Relaxed structures from a DFT study of a recoiling C atom in SiC (P63mc); 4H polytype, on one of the polytype's inequivalent sites, bonded to 4 Si, 192-atom cell at 0 K, 36° from pointing at a bonded neighbour, on a line that passes 0.2 Å from the C atom 3.1 Å ahead

They can include metastable forms, forms that only their symmetry keeps from distorting, and reference structures, such as a clean host or a free molecule. Many lattices were held, and may come from another functional. Learned potentials proposed many of the starting structures, and made any amorphous part.

A supercell (96 C and 96 Si atoms), relaxed in r2SCAN:
192
Lattice="-9.2314 0 10.075 9.2314 0 10.075 9.2314 10.6595 0" pbc="T T T"
Si 0 0.001 -0.001
C 0 0 1.888
C 1.538 2.664 1.888
C 3.076 5.329 1.888
C 6.155 5.329 1.888
C 7.694 7.994 1.888
Si 0 1.777 2.518
Si 3.077 1.777 2.518
Si 1.538 4.442 2.519
Si 4.616 4.442 2.519
Si 6.154 7.107 2.519
Si 7.693 9.771 2.518
Si 10.77 9.771 2.518
C 0 1.777 4.414
C 3.077 1.777 4.414
C 1.538 4.442 4.414
C 4.616 4.442 4.414
C 7.693 4.442 4.414
C 3.077 7.107 4.414
C 6.154 7.107 4.414
C 9.231 7.106 4.414
C 4.616 9.772 4.415
C 7.693 9.771 4.414
C 10.77 9.771 4.414
Si -3.077 -0.001 5.037
Si 0 -0.001 5.037
Si 3.077 -0.001 5.037
Si -1.538 2.664 5.037
Si 1.538 2.664 5.037
Si 4.616 2.665 5.037
Si 0 5.329 5.037
Si 3.077 5.329 5.037
Si 6.154 5.329 5.037
Si 9.231 5.329 5.037
Si 4.616 7.994 5.037
Si 7.693 7.994 5.037
Si 10.77 7.994 5.037
C -6.155 0 6.926
C -3.077 0 6.926
C 0 0 6.925
C 3.076 0 6.926
C 6.155 0 6.926
C -1.538 2.665 6.926
C 1.538 2.665 6.926
C 4.616 2.665 6.926
C 7.694 2.665 6.926
C 0 5.33 6.925
C 3.076 5.33 6.926
C 6.155 5.33 6.926
C 9.231 5.33 6.925
C 1.538 7.995 6.926
C 4.616 7.995 6.926
C 7.693 7.995 6.926
C 10.769 7.995 6.926
Si -4.616 0.888 7.556
Si -1.538 0.888 7.556
Si 1.538 0.888 7.556
Si 4.616 0.888 7.556
Si 7.693 0.888 7.556
Si -3.077 3.553 7.556
Si 0 3.553 7.556
Si 3.077 3.553 7.556
Si 6.154 3.553 7.556
Si 9.231 3.553 7.556
Si -1.538 6.218 7.556
Si 1.538 6.218 7.556
Si 4.616 6.218 7.556
Si 7.693 6.218 7.556
Si 10.77 6.218 7.556
Si 3.077 8.882 7.556
Si 6.154 8.882 7.556
Si 9.231 8.883 7.556
Si 12.309 8.882 7.556
C -7.693 0.888 9.451
C -4.616 0.887 9.452
C -1.538 0.888 9.451
C 1.538 0.888 9.451
C 4.616 0.887 9.452
C 7.693 0.888 9.451
C -3.077 3.552 9.452
C 0 3.553 9.451
C 3.077 3.553 9.452
C 6.155 3.552 9.452
C 9.232 3.553 9.451
C -1.538 6.218 9.451
C 1.538 6.218 9.451
C 4.616 6.217 9.452
C 7.693 6.218 9.451
C 10.77 6.218 9.451
C 13.847 6.217 9.452
C 0 8.883 9.451
C 3.077 8.882 9.452
C 6.154 8.882 9.452
C 9.231 8.883 9.451
C 12.308 8.882 9.452
C 15.386 8.882 9.452
Si -6.154 0 10.075
Si -3.077 0 10.075
Si 0 0.001 10.075
Si 3.077 0.001 10.075
Si 6.154 0 10.075
Si -4.616 2.665 10.075
Si -1.538 2.665 10.075
Si 1.538 2.665 10.075
Si 4.616 2.665 10.075
Si 7.693 2.665 10.075
Si 10.77 2.665 10.075
Si -3.077 5.33 10.075
Si 0 5.33 10.075
Si 3.077 5.33 10.075
Si 6.154 5.33 10.075
Si 9.231 5.33 10.075
Si 12.309 5.33 10.075
Si -1.538 7.995 10.075
Si 1.538 7.995 10.075
Si 4.616 7.995 10.075
Si 7.693 7.995 10.075
Si 10.77 7.995 10.075
Si 13.847 7.995 10.075
C -6.155 0 11.963
C -3.076 0 11.963
C 0 0 11.963
C 3.076 0 11.963
C 6.155 0 11.963
C -4.616 2.665 11.964
C -1.538 2.664 11.963
C 1.538 2.665 11.963
C 4.616 2.665 11.964
C 7.694 2.664 11.963
C 0 5.329 11.963
C 3.076 5.329 11.963
C 6.155 5.329 11.963
C 9.231 5.329 11.963
C 1.538 7.994 11.963
C 4.616 7.994 11.964
C 7.693 7.994 11.963
C 10.769 7.994 11.963
C 13.847 7.994 11.964
Si -3.077 1.777 12.593
Si 0 1.777 12.593
Si 3.077 1.777 12.594
Si 6.154 1.777 12.594
Si -1.538 4.442 12.594
Si 1.538 4.442 12.594
Si 4.616 4.442 12.594
Si 7.693 4.442 12.594
Si 0 7.106 12.594
Si 3.077 7.107 12.594
Si 6.154 7.107 12.594
Si 9.231 7.106 12.594
Si 12.309 7.107 12.594
Si 4.616 9.772 12.593
Si 7.693 9.771 12.593
Si 10.77 9.771 12.594
Si 13.847 9.772 12.594
C -3.077 1.777 14.489
C 0 1.777 14.489
C 3.077 1.777 14.489
C 6.154 1.777 14.489
C 1.538 4.442 14.489
C 4.616 4.442 14.49
C 7.693 4.442 14.489
C 3.077 7.107 14.489
C 6.154 7.107 14.489
C 9.231 7.106 14.489
C 4.616 9.772 14.489
C 7.693 9.771 14.489
C 10.77 9.771 14.489
Si -3.077 -0.001 15.112
Si 0 -0.001 15.112
Si 3.077 -0.001 15.112
Si -1.538 2.664 15.112
Si 1.538 2.664 15.112
Si 4.616 2.664 15.112
Si 3.077 5.329 15.112
Si 6.154 5.329 15.112
Si 4.616 7.994 15.112
Si 7.693 7.994 15.112
Si 10.77 7.994 15.112
C 0 0 17
C 1.538 2.665 17.001
C 4.616 2.665 17.001
C 3.076 5.33 17.001
C 6.155 5.33 17.001
C 4.616 7.995 17.001
C 7.694 7.995 17.001
Si 1.538 0.888 17.631
Si 3.077 3.553 17.631
Si 4.616 6.218 17.631
Si 6.154 8.882 17.631
Si 9.231 8.883 17.631
C 3.077 3.552 19.527

A supercell after a recoil (96 C and 96 Si atoms), relaxed in r2SCAN:
192
Lattice="-9.2314 0 10.075 9.2314 0 10.075 9.2314 10.6595 0" pbc="T T T"
Si 0.061 0.042 0.028
C -0.006 0.079 1.903
C 1.481 2.737 1.893
C 6.206 5.45 1.898
C 3.061 5.496 1.889
C 7.744 8.079 1.888
C 4.125 3.187 2.365
Si -0.026 1.844 2.523
Si 6.216 7.219 2.526
Si 7.725 9.844 2.524
Si 2.89 1.75 2.644
Si 4.63 4.827 2.645
Si 10.841 9.99 2.582
C 0.019 1.839 4.426
C 1.577 4.503 4.428
C 7.722 4.503 4.425
C 3.103 7.183 4.418
C 6.198 7.181 4.42
C 9.268 7.162 4.417
C 4.645 9.833 4.41
C 7.726 9.831 4.414
C 3.078 1.821 4.508
C 4.66 4.574 4.504
C 10.772 9.822 4.472
Si -3.039 0.053 5.024
Si -1.515 2.726 5.044
Si 4.632 2.738 5.035
Si 9.27 5.384 5.041
Si 10.797 8.049 5.047
Si 4.652 8.059 5.037
Si 7.74 8.059 5.042
Si 3.088 0.04 5.056
Si 0.022 0.058 5.055
Si 1.55 2.73 5.07
Si 3.09 5.415 5.073
Si 6.216 5.417 5.081
C -6.113 0.033 6.91
C -3.021 0.035 6.9
C 3.117 0.044 6.943
C 6.181 0.05 6.894
C 0.037 0.055 6.937
C -1.51 2.72 6.935
C 1.562 2.723 6.949
C 4.653 2.723 6.925
C 7.724 2.709 6.92
C 0.032 5.384 6.936
C 3.102 5.391 6.948
C 9.273 5.371 6.93
C 1.569 8.047 6.926
C 4.66 8.036 6.918
C 7.743 8.038 6.927
C 10.81 8.038 6.937
C 6.207 5.386 6.95
Si -4.563 0.905 7.499
Si 3.119 8.917 7.546
Si 6.202 8.918 7.543
Si -1.497 0.939 7.552
Si 1.577 0.94 7.563
Si 4.653 0.94 7.552
Si -3.048 3.604 7.557
Si 0.028 3.61 7.572
Si 3.108 3.608 7.563
Si 6.193 3.601 7.561
Si 9.269 3.591 7.563
Si 1.565 6.277 7.575
Si 4.657 6.262 7.56
Si 7.745 6.264 7.571
Si 10.807 6.263 7.564
Si 9.274 8.934 7.56
Si 12.346 8.932 7.562
C -4.517 0.863 9.347
C -1.478 0.939 9.44
C 4.662 0.94 9.449
C 7.747 0.931 9.449
C 4.664 6.233 9.443
C 13.883 6.277 9.449
C 3.136 8.87 9.419
C 6.208 8.898 9.434
C 15.424 8.937 9.445
C 1.583 0.942 9.457
C -3.051 3.596 9.474
C 0.029 3.609 9.464
C 3.11 3.602 9.456
C 6.196 3.592 9.452
C 9.279 3.58 9.456
C -1.509 6.267 9.459
C 1.569 6.271 9.469
C 7.744 6.25 9.46
C 10.81 6.258 9.459
C 0.045 8.931 9.459
C 9.273 8.931 9.454
C 12.348 8.933 9.458
C -7.565 0.879 9.552
Si -2.988 0.015 10.034
Si -4.562 2.601 9.954
Si 0.05 0.051 10.074
Si 3.121 0.055 10.075
Si 6.2 0.054 10.076
Si -1.502 2.712 10.075
Si 1.571 2.719 10.078
Si 4.651 2.716 10.076
Si 7.73 2.707 10.078
Si 10.815 2.681 10.104
Si -3.054 5.39 10.083
Si 0.032 5.387 10.089
Si 3.11 5.378 10.079
Si 6.2 5.364 10.077
Si 9.279 5.362 10.087
Si 12.355 5.386 10.082
Si 4.668 7.996 10.052
Si 7.744 8.026 10.075
Si 10.809 8.046 10.077
Si -1.497 8.053 10.075
Si 1.588 8.055 10.089
Si 13.887 8.056 10.078
Si 3.307 10.577 10.161
C -4.67 2.08 11.786
C 4.662 7.996 11.932
C 6.265 10.621 11.921
C 0.038 0.063 11.963
C 3.108 0.066 11.963
C 6.18 0.065 11.964
C -1.536 2.728 11.961
C 1.558 2.725 11.966
C 4.631 2.726 11.964
C 7.689 2.73 11.966
C 0.032 5.401 11.976
C 3.1 5.388 11.965
C 6.188 5.376 11.965
C 9.267 5.38 11.973
C 7.742 8.019 11.961
C 1.603 8.124 11.976
C 10.785 8.085 11.964
C 13.885 8.073 11.969
Si 4.606 9.823 12.348
Si -2.979 1.692 12.562
Si 0.027 1.835 12.599
Si 3.099 1.84 12.595
Si 6.166 1.84 12.594
Si -1.517 4.516 12.61
Si 1.567 4.502 12.6
Si 4.642 4.503 12.594
Si 7.722 4.499 12.598
Si 10.806 4.502 12.61
Si 0.058 7.204 12.598
Si 3.107 7.174 12.585
Si 6.193 7.151 12.59
Si 9.271 7.152 12.597
Si 12.313 7.238 12.598
Si 7.762 9.779 12.594
Si 10.799 9.848 12.594
Si 13.879 9.846 12.593
C -3.064 1.838 14.447
C 4.593 9.854 14.371
C 0.027 1.834 14.495
C 3.104 1.834 14.49
C 6.18 1.836 14.491
C 1.572 4.491 14.498
C 4.646 4.5 14.49
C 7.724 4.503 14.496
C 3.101 7.16 14.482
C 6.183 7.169 14.485
C 9.264 7.163 14.492
C 7.723 9.827 14.49
C 10.795 9.834 14.487
Si -3.079 0.051 15.062
Si 0.032 0.058 15.126
Si 3.104 0.054 15.105
Si -1.516 2.72 15.106
Si 1.57 2.713 15.128
Si 4.644 2.723 15.11
Si 3.109 5.386 15.114
Si 6.183 5.39 15.113
Si 9.263 5.388 15.12
Si 7.723 8.049 15.116
Si 4.633 8.07 15.064
Si 10.794 8.059 15.117
C 0.05 0.053 17.022
C 1.58 2.696 17.029
C 4.649 2.709 16.999
C 3.114 5.376 17.008
C 6.186 5.382 17.005
C 7.728 8.046 17.005
C 4.647 8.059 16.974
Si -1.502 0.932 17.625
Si 3.113 3.598 17.643
Si 4.649 6.278 17.622
Si 7.725 6.271 17.638
Si 6.186 8.937 17.619
Si 9.269 8.934 17.642
Si 1.612 0.912 17.681
C 3.132 3.579 19.558
